Relaxed surfaces of GdNi3 (R-3m)

Miller indices refer to the conventional cell with roughly a = 4.9 Å, c = 24.3 Å. A slab's termination, or an adsorbate's site, needn't be the most stable one. Unless it was free, the lattice is the bulk crystal's, which may come from another functional.

A (0001) slab (6 Gd and 18 Ni atoms, net moment 38.4 μB), relaxed in RPBE:
24
Lattice="5.0401 0 0 0 8.7297 0 0 0 23.672" pbc="T T F"
Ni 0 8.7 7.932
Gd 2.52 1.416 8.287
Gd 0 5.841 8.354
Ni 0 1.469 9.827
Ni 1.259 3.652 9.837
Ni 3.781 3.652 9.837
Ni 2.52 5.814 9.869
Ni 1.264 7.983 9.863
Ni 3.776 7.983 9.863
Gd 2.52 1.455 11.836
Ni 0 2.893 11.811
Ni 2.52 4.35 11.826
Gd 0 5.82 11.836
Ni 2.52 7.29 11.846
Ni 0 0.017 11.861
Ni 0 1.44 13.845
Ni 1.264 3.656 13.809
Ni 3.776 3.656 13.809
Ni 2.52 5.826 13.803
Ni 1.259 7.988 13.835
Ni 3.781 7.988 13.835
Gd 0 5.799 15.318
Gd 2.52 1.494 15.385
Ni 0 2.939 15.74

A (0001) slab with H added as an adsorbate (6 Gd, 1 H and 18 Ni atoms, net moment 38.5 μB), relaxed in RPBE with the first 15 atoms held:
25
Lattice="5.0401 0 0 0 8.7297 0 0 0 23.672" pbc="T T F"
Ni 0 8.7 6.682
Gd 2.52 1.416 7.037
Gd 0 5.841 7.104
Ni 0 1.469 8.577
Ni 1.259 3.652 8.587
Ni 3.781 3.652 8.587
Ni 2.52 5.814 8.619
Ni 1.264 7.983 8.613
Ni 3.776 7.983 8.613
Ni 0 0.017 10.611
Gd 2.52 1.455 10.586
Ni 0 2.893 10.561
Ni 2.52 4.35 10.576
Gd 0 5.82 10.586
Ni 2.52 7.29 10.596
Ni 1.261 3.659 12.53
Ni 5.035 1.445 12.566
Ni 3.784 3.654 12.581
Ni 2.53 5.824 12.558
Ni 1.264 7.992 12.589
Ni 3.79 7.982 12.588
Gd 0.023 5.743 14.077
Gd 2.475 1.591 14.204
Ni 0.064 2.896 14.51
H 0.799 2.449 15.817

A (0001) slab with H added as an adsorbate (6 Gd, 1 H and 18 Ni atoms, net moment 38.5 μB), relaxed in RPBE with the first 15 atoms held:
25
Lattice="5.0401 0 0 0 8.7297 0 0 0 23.672" pbc="T T F"
Ni 0 8.7 6.682
Gd 2.52 1.416 7.037
Gd 0 5.841 7.104
Ni 0 1.469 8.577
Ni 1.259 3.652 8.587
Ni 3.781 3.652 8.587
Ni 2.52 5.814 8.619
Ni 1.264 7.983 8.613
Ni 3.776 7.983 8.613
Ni 0 0.017 10.611
Gd 2.52 1.455 10.586
Ni 0 2.893 10.561
Ni 2.52 4.35 10.576
Gd 0 5.82 10.586
Ni 2.52 7.29 10.596
Ni 0 1.442 12.56
Ni 1.258 3.656 12.552
Ni 3.782 3.656 12.552
Ni 2.52 5.823 12.559
Ni 1.258 7.989 12.591
Ni 3.782 7.989 12.591
Gd 0 5.725 14.079
Gd 2.52 1.605 14.217
Ni 0 2.862 14.505
H 0 2.348 15.951

A (0001) slab with N added as an adsorbate (6 Gd, 1 N and 18 Ni atoms, net moment 39 μB), relaxed in RPBE with the first 15 atoms held:
25
Lattice="5.0401 0 0 0 8.7297 0 0 0 23.672" pbc="T T F"
Ni 0 8.7 6.682
Gd 2.52 1.416 7.037
Gd 0 5.841 7.104
Ni 0 1.469 8.577
Ni 1.259 3.652 8.587
Ni 3.781 3.652 8.587
Ni 2.52 5.814 8.619
Ni 1.264 7.983 8.613
Ni 3.776 7.983 8.613
Ni 0 0.017 10.611
Gd 2.52 1.455 10.586
Ni 0 2.893 10.561
Ni 2.52 4.35 10.576
Gd 0 5.82 10.586
Ni 2.52 7.29 10.596
Ni 0 1.456 12.595
Ni 1.261 3.658 12.567
Ni 3.779 3.658 12.567
Ni 2.52 5.785 12.611
Ni 1.235 8.014 12.647
Ni 3.806 8.014 12.647
N 2.52 7.241 13.769
Gd 0 5.835 14.146
Gd 2.52 1.475 14.162
Ni 0 2.956 14.499
